Relaxed structures: Fm-3m Au(110) on Pnma SrV2O6(001)

6 cells of Au(110) on 2 of SrV2O6(001), with [1-1-1] along [010]; the film is strained by +2.4% and −4.0% in the plane and +1.7% along its normal. The learned potential PET-MAD placed the film on the substrate, for up to three pairs of terminations. DFT then relaxed up to 6 Å on each side of the interface, with the rest of the substrate held and the rest of the film rigid, and the same atoms of each slab alone.

The interface (Au48O72Sr12V24), relaxed in r2SCAN+rVV10:
156
Lattice="7.2916 0 0 0 9.6631 0 0 0 43.2" pbc="T T F"
O 0.914 5.756 6.52
O 4.56 5.756 6.52
O 2.735 7.846 6.919
O 6.38 7.846 6.919
V 0.914 7.253 7.23
V 4.559 7.253 7.23
O 2.737 1.723 7.287
O 6.383 1.723 7.287
O 0.912 9.375 7.252
O 4.558 9.375 7.252
V 2.74 0.059 7.67
V 6.386 0.059 7.67
Sr 0.911 3.503 7.71
Sr 4.557 3.503 7.71
O 0.914 6.96 8.819
O 4.56 6.96 8.819
O 2.736 4.526 9.175
O 6.382 4.526 9.175
O 2.739 9.489 9.303
O 6.385 9.489 9.303
O 0.914 2.119 9.721
O 4.56 2.119 9.721
V 2.733 4.864 10.792
V 6.379 4.864 10.792
Sr 0.913 8.419 10.826
Sr 4.559 8.419 10.826
O 2.736 6.506 11.028
O 6.382 6.506 11.028
V 0.91 2.475 11.291
V 4.556 2.475 11.291
O 0.912 4.525 11.258
O 4.558 4.525 11.258
O 2.735 2.96 11.576
O 6.381 2.96 11.576
O 0.911 0.998 12.098
O 4.557 0.998 12.098
O 2.734 8.665 12.656
O 6.38 8.665 12.656
O 0.911 6.711 13.202
O 4.557 6.711 13.202
O 2.734 5.145 13.493
O 6.38 5.145 13.493
V 2.734 7.193 13.491
V 6.38 7.193 13.491
O 0.911 3.147 13.705
O 4.557 3.147 13.705
Sr 2.734 1.269 13.895
Sr 6.38 1.269 13.895
V 0.911 4.801 13.959
V 4.557 4.801 13.959
O 2.734 7.565 15.067
O 6.38 7.565 15.067
O 0.911 0.264 15.439
O 4.557 0.264 15.439
O 0.911 5.096 15.584
O 4.557 5.096 15.584
O 2.734 2.733 15.955
O 6.38 2.733 15.955
Sr 2.734 6.101 17.127
Sr 6.38 6.101 17.127
V 0.911 9.632 17.063
V 4.557 9.632 17.063
O 0.911 7.979 17.318
O 4.557 7.979 17.318
O 2.734 0.314 17.529
O 6.38 0.314 17.529
V 2.734 2.361 17.531
V 6.38 2.361 17.531
O 0.911 1.88 17.82
O 4.557 1.88 17.82
O 2.734 3.834 18.366
O 6.38 3.834 18.366
O 0.911 5.83 18.924
O 4.557 5.83 18.924
O 2.734 7.78 19.487
O 6.38 7.781 19.487
V 0.912 7.294 19.763
V 4.557 7.295 19.766
O 0.911 9.338 19.818
O 4.557 9.339 19.801
O 2.735 1.663 20.011
O 6.381 1.66 20.001
Sr 4.559 3.582 20.139
Sr 0.913 3.571 20.151
V 2.736 0.021 20.281
V 6.377 0.02 20.278
O 0.913 6.906 21.326
O 4.558 6.922 21.333
O 2.735 4.632 21.678
O 6.387 4.616 21.671
O 2.747 9.364 21.905
O 6.364 9.365 21.905
O 0.892 2.115 22.18
O 4.584 2.13 22.154
V 2.741 4.881 23.302
V 6.384 4.873 23.295
Sr 0.9 8.298 23.355
Sr 4.558 8.282 23.419
O 6.395 6.517 23.628
V 4.549 2.44 23.725
O 0.912 4.507 23.745
O 4.566 4.512 23.733
O 2.728 6.533 23.653
V 0.933 2.421 23.755
O 2.74 2.986 24.038
O 6.379 2.969 24.104
O 0.964 0.914 24.492
O 4.501 0.921 24.466
Au 6.29 7.894 26.443
Au 1.538 4.665 26.522
Au 3.934 6.285 26.456
Au 1.437 9.438 26.486
Au 3.907 1.438 26.597
Au 6.4 3.06 26.572
Au 1.466 7.083 27.828
Au 6.346 0.604 27.895
Au 1.508 2.239 27.875
Au 3.937 3.886 27.855
Au 6.353 5.498 27.856
Au 3.883 8.648 27.855
Au 3.909 1.429 29.382
Au 6.351 3.048 29.378
Au 1.481 4.692 29.392
Au 3.908 6.26 29.402
Au 6.331 7.869 29.405
Au 1.48 9.487 29.383
Au 6.341 0.631 30.848
Au 1.478 2.25 30.848
Au 6.34 5.457 30.843
Au 1.479 7.084 30.843
Au 3.909 8.682 30.846
Au 3.913 3.843 30.85
Au 3.913 1.436 32.358
Au 6.344 3.047 32.358
Au 1.483 4.657 32.358
Au 3.913 6.268 32.358
Au 6.344 7.878 32.358
Au 1.483 9.489 32.358
Au 6.349 0.631 33.813
Au 1.488 2.241 33.813
Au 3.918 3.852 33.813
Au 6.349 5.462 33.813
Au 1.488 7.073 33.813
Au 3.918 8.683 33.813
Au 3.917 1.433 35.389
Au 6.348 3.044 35.389
Au 1.487 4.654 35.389
Au 3.917 6.265 35.389
Au 6.348 7.875 35.389
Au 1.487 9.486 35.389
Au 6.348 0.628 36.712
Au 1.487 2.239 36.712
Au 3.918 3.849 36.712
Au 6.348 5.46 36.712
Au 1.487 7.07 36.712
Au 3.918 8.681 36.712

The strained slab of Fm-3m Au(110) alone (Au48), relaxed in r2SCAN+rVV10:
48
Lattice="7.2916 0 0 0 9.6631 0 0 0 24" pbc="T T F"
Au 3.911 1.433 6.921
Au 6.342 3.044 6.921
Au 1.481 4.654 6.921
Au 3.911 6.265 6.921
Au 6.342 7.875 6.921
Au 1.481 9.486 6.921
Au 6.341 0.628 8.241
Au 1.48 2.239 8.241
Au 3.911 3.849 8.241
Au 6.341 5.46 8.241
Au 1.48 7.07 8.241
Au 3.911 8.681 8.241
Au 3.91 1.434 9.797
Au 6.34 3.045 9.797
Au 1.479 4.655 9.797
Au 3.91 6.266 9.797
Au 6.34 7.876 9.797
Au 1.479 9.486 9.797
Au 6.34 0.629 11.23
Au 1.479 2.239 11.23
Au 3.91 3.85 11.23
Au 6.34 5.46 11.23
Au 1.479 7.071 11.23
Au 3.91 8.681 11.23
Au 3.91 1.434 12.752
Au 6.341 3.045 12.752
Au 1.48 4.655 12.752
Au 3.91 6.266 12.752
Au 6.341 7.876 12.752
Au 1.48 9.487 12.752
Au 6.346 0.629 14.207
Au 1.485 2.239 14.207
Au 3.915 3.85 14.207
Au 6.346 5.46 14.207
Au 1.485 7.071 14.207
Au 3.915 8.681 14.207
Au 3.915 1.431 15.782
Au 6.345 3.042 15.782
Au 1.484 4.652 15.782
Au 3.915 6.263 15.782
Au 6.345 7.873 15.782
Au 1.484 9.484 15.782
Au 6.346 0.626 17.106
Au 1.485 2.237 17.106
Au 3.915 3.847 17.106
Au 6.346 5.458 17.106
Au 1.485 7.068 17.106
Au 3.915 8.679 17.106
